Relaxed surfaces of Co2LiMgMn4S8 (P-42m)

Miller indices refer to the conventional cell with roughly a = 5.5 Å, c = 10.7 Å. A slab's termination, or an adsorbate's site, needn't be the most stable one. Unless it was free, the lattice is the bulk crystal's, which may come from another functional.

A (102) slab (6 Co, 3 Li, 3 Mg, 12 Mn and 24 S atoms, net moment 39 μB), relaxed in r2SCAN with the first 16 atoms held:
48
Lattice="5.5059 0 0 0 15.3824 0 0 0 24.0807" pbc="T T F"
Mn 2.753 5.581 11.015
S 1.301 11.445 11.004
S 1.457 15.333 11.041
Co 2.753 1.779 11.06
S 1.457 3.607 11.079
S 1.301 7.496 11.116
Mg 2.753 9.47 11.06
Mn 2.753 13.36 11.105
S 4.048 1.752 12.888
Mn 0 3.61 12.937
S 4.205 5.634 12.932
Co 0 7.5 12.982
S 4.205 9.365 13.032
Mn 0 11.389 13.027
Li 0 15.191 12.982
S 4.048 13.247 13.076
S 1.222 0.018 7.038
S 1.538 3.887 7.073
S 1.333 7.535 7.102
S 1.158 11.436 7.111
Mn 2.383 9.562 7.568
Mg 2.389 13.418 7.601
Mn 2.435 1.882 7.689
Co 2.322 5.722 7.776
S 4.081 5.692 9.041
Li 0.073 3.767 9.074
Mn 0.021 7.556 9.078
S 4.199 9.547 9.065
Co 0.022 11.427 9.093
Mn 0.021 15.332 9.126
S 4.214 13.297 9.169
S 4.131 1.866 9.256
S 1.363 7.506 14.816
Mn 2.782 1.65 14.883
S 1.321 3.549 14.946
Mg 2.786 5.53 14.946
S 1.432 11.398 14.92
Co 2.768 13.196 14.949
S 1.479 15.074 14.928
Mn 2.806 9.464 15.034
Co 5.053 3.543 16.232
Mn 5.14 15.057 16.324
Mn 5.196 7.482 16.468
Li 5.287 11.21 16.703
S 4.113 1.706 16.835
S 3.982 13.21 16.798
S 4.22 5.419 16.925
S 3.958 9.281 17.063

A (110) slab (6 Co, 3 Li, 3 Mg, 12 Mn and 24 S atoms, net moment 39 μB), relaxed in r2SCAN with the first 16 atoms held:
48
Lattice="7.7864 0 0 0 10.7406 0 0 0 24.1675" pbc="T T F"
S 3.893 1.339 11.061
S 0 6.66 11.053
Mn 1.947 2.748 11.168
Mn 5.84 2.748 11.168
Mn 1.947 7.992 11.168
Mn 5.84 7.992 11.168
S 0 1.339 11.275
S 3.893 6.66 11.282
Co 0 0 13.114
Mg 3.893 0 13.114
S 2.061 4.08 13.114
S 5.725 4.08 13.114
Li 0 5.37 13.114
Co 3.893 5.37 13.114
S 1.84 9.402 13.114
S 5.947 9.402 13.114
S 3.893 6.54 6.991
S 0 1.257 7.113
S 3.893 1.218 7.25
S 0 6.568 7.275
Mn 1.944 2.4 7.668
Mn 5.843 2.4 7.668
Mn 2.017 7.638 7.673
Mn 5.769 7.638 7.673
Li 3.893 5.377 9.134
Co 3.893 0.046 9.176
S 1.845 4.112 9.229
S 5.941 4.112 9.229
Co 0 5.395 9.185
S 2.062 9.418 9.226
S 5.724 9.418 9.226
Mg 0 10.733 9.192
S 0 1.379 14.916
S 3.893 6.673 14.947
S 3.893 1.389 15.136
Mn 1.945 2.798 15.107
Mn 5.841 2.798 15.107
Mn 1.978 8.046 15.132
Mn 5.809 8.046 15.132
S 0 6.719 15.22
Co 0 4.901 16.415
Mg 0 10.444 16.636
Co 3.893 10.43 16.591
Li 3.893 5.214 16.826
S 1.828 4.005 17.061
S 5.958 4.005 17.061
S 2.044 9.334 17.102
S 5.742 9.334 17.102

A (112) slab (8 Co, 4 Li, 4 Mg, 16 Mn and 32 S atoms, net moment 52 μB), relaxed in r2SCAN with the first 18 atoms held:
64
Lattice="7.7864 0 0 0 13.2661 0 0 0 26.9283" pbc="T T F"
S 0 2.032 12.516
S 2.054 5.327 12.641
S 5.733 5.327 12.641
S 0 8.7 12.55
S 3.893 1.898 12.701
S 3.893 8.574 12.723
S 2.061 11.999 12.67
S 5.725 11.999 12.67
Mn 1.947 3.043 13.39
Mn 5.84 3.043 13.39
Mg 0 6.411 13.427
Co 3.893 6.411 13.427
Li 0 13.044 13.427
Co 3.893 13.044 13.427
Mn 1.947 9.778 13.464
Mn 5.84 9.778 13.464
S 3.893 6.415 15.702
S 3.893 13.013 15.668
Mn 5.844 3.042 8.65
S 4.007 4.298 9.281
S 3.843 11.043 9.436
S 5.924 0.955 9.533
S 7.746 4.112 9.512
S 5.962 7.712 9.52
S 1.728 0.861 9.608
S 1.8 7.587 9.556
S 0.004 10.813 9.704
Mn 1.991 5.366 10.194
Mg 3.852 8.757 10.227
Co 0.004 1.954 10.286
Li 3.723 1.987 10.312
Mn 5.853 5.555 10.275
Co 0.011 8.682 10.262
Mn 5.815 11.922 10.306
Mn 1.917 11.992 10.329
S 6.031 3.074 15.783
S 1.894 3.159 15.802
S 5.942 9.607 15.803
S 0.016 6.338 15.88
S 1.852 9.792 15.884
S 0.022 12.865 15.925
Mn 1.972 0.897 16.43
Li 3.991 10.672 16.38
Mn 5.837 0.814 16.48
Co 0.042 4.202 16.637
Mg 4.013 4.16 16.612
Co 7.695 10.683 16.578
Mn 1.964 7.515 16.65
Mn 5.834 7.414 16.75
Mn 1.929 11.607 18.087
Mn 5.802 11.687 18.725
S 2.031 0.63 18.889
S 7.66 4.211 18.918
Co 4.043 8.376 18.929
S 0.007 10.589 18.892
S 5.707 0.75 18.955
Mg 0.019 1.894 19.022
Co 3.815 1.945 19.022
S 5.807 7.205 19.05
S 3.814 10.582 18.997
S 4.044 4.084 19.054
Mn 1.976 5.048 19.14
S 2.063 7.372 19.054
Li 7.758 8.329 19.54

A (113) slab (8 Co, 4 Li, 4 Mg, 16 Mn and 32 S atoms, net moment 52 μB), relaxed in r2SCAN with the first 24 atoms held:
64
Lattice="7.7864 0 0 3.8932 15.8674 0 0 0 24.6944" pbc="T T F"
S 1.84 0.633 10.573
S 5.947 0.633 10.573
Mn 5.84 14.113 10.853
Mn 9.733 14.113 10.853
S 3.893 3.957 11.154
S 7.786 3.799 11.299
Mg 3.893 1.539 11.559
Co 7.786 1.539 11.559
S 1.832 7.167 11.927
S 5.954 7.167 11.927
Mn 1.947 4.832 12.264
Mn 5.84 4.832 12.264
S 3.893 10.43 12.431
S 7.786 10.262 12.586
Li 3.893 8.04 12.876
Co 7.786 8.04 12.876
S 5.947 13.634 13.208
S 9.626 13.634 13.208
Mn 5.84 11.247 13.489
Mn 9.733 11.247 13.489
S 7.786 1.091 13.789
S 3.893 0.933 13.934
Mg 3.893 14.541 14.194
Co 7.786 14.541 14.194
S 7.786 0.474 7.154
S 3.893 0.487 7.391
Li 3.893 14.132 7.807
S 2.076 3.703 8.033
S 5.709 3.703 8.037
Mn 1.858 1.424 8.145
Mn 5.927 1.424 8.145
S 7.785 7.02 8.584
Co 3.891 4.523 8.933
Mg 7.787 4.641 8.925
S 3.892 6.698 8.851
S 5.697 9.989 9.328
S 9.876 9.988 9.329
Co 7.788 15.582 9.393
Mn 1.956 7.741 9.62
Mn 5.827 7.742 9.619
S 7.787 13.401 9.718
S 3.893 13.1 9.932
Li 7.787 10.839 10.123
Co 3.894 10.8 10.165
S 2.037 4.237 14.564
S 5.869 4.212 14.57
Co 3.977 5.222 14.83
Mn 1.944 1.913 14.974
Mn 5.847 1.887 14.987
S 7.789 7.297 15.099
Mn 5.871 8.535 15.141
Mn 9.701 8.539 15.137
S 3.891 7.369 15.344
Li 7.85 4.977 15.589
Co 3.895 11.914 15.721
S 5.752 10.737 15.926
S 9.824 10.74 15.926
Mg 7.786 11.873 16.153
S 7.784 14.204 16.547
S 3.899 13.95 16.618
Mn 5.771 15.339 17.029
Mn 9.803 15.319 17.04
S 1.507 1.649 17.248
S 6.266 1.63 17.261
